Relaxed crystal structures

InGaTe2 (I4/mcm), relaxed in HSEsol:
{"group": "I4/mcm", "cell": {"a": 8.326, "c": 6.697}, "sites": [["In", "4a", 0, 0, 0.25], ["Ga", "4b", 0, 0.5, 0.25], ["Te", "8h", 0.1724, 0.6724, 0]]}

KTlIn2Te4 (I422), relaxed in r2SCAN+rVV10:
{"group": "I422", "cell": {"a": 8.533, "c": 7.274}, "sites": [["K", "2a", 0, 0, 0], ["Tl", "2b", 0, 0, 0.5], ["In", "4c", 0, 0.5, 0], ["Te", "8j", 0.1793, 0.6793, 0.25]]}

Tl3InTe4 (I-42m), relaxed in r2SCAN+rVV10:
{"group": "I-42m", "cell": {"a": 8.508, "c": 7.276}, "sites": [["In", "2a", 0, 0, 0], ["Tl", "2b", 0, 0, 0.5], ["Tl", "4c", 0, 0.5, 0], ["Te", "8i", 0.1838, 0.1838, 0.2426]]}

Rb2InGaTe4 (I-42m), relaxed in r2SCAN+rVV10:
{"group": "I-42m", "cell": {"a": 8.784, "c": 7.22}, "sites": [["In", "2a", 0, 0, 0], ["Ga", "2b", 0, 0, 0.5], ["Rb", "4c", 0, 0.5, 0], ["Te", "8i", 0.1659, 0.1659, 0.266]]}

InGaTe5 (I-4), relaxed in r2SCAN+rVV10:
{"group": "I-4", "cell": {"a": 8.046, "c": 7.123}, "sites": [["Te", "2a", 0, 0, 0], ["In", "2c", 0, 0.5, 0.25], ["Ga", "2d", 0, 0.5, 0.75], ["Te", "8g", 0.1901, 0.3258, 0.9835]]}

Tl2In2Ga2Te9 (P-4), relaxed in r2SCAN+rVV10:
{"group": "P-4", "cell": {"a": 8.307, "c": 7.094}, "sites": [["Te", "1a", 0, 0, 0], ["Tl", "2f", 0.5, 0.5, 0.2612], ["In", "2g", 0, 0.5, 0.2634], ["Ga", "2g", 0, 0.5, 0.7409], ["Te", "4h", 0.1711, 0.3207, 0.9864], ["Te", "4h", 0.8267, 0.3149, 0.5203]]}
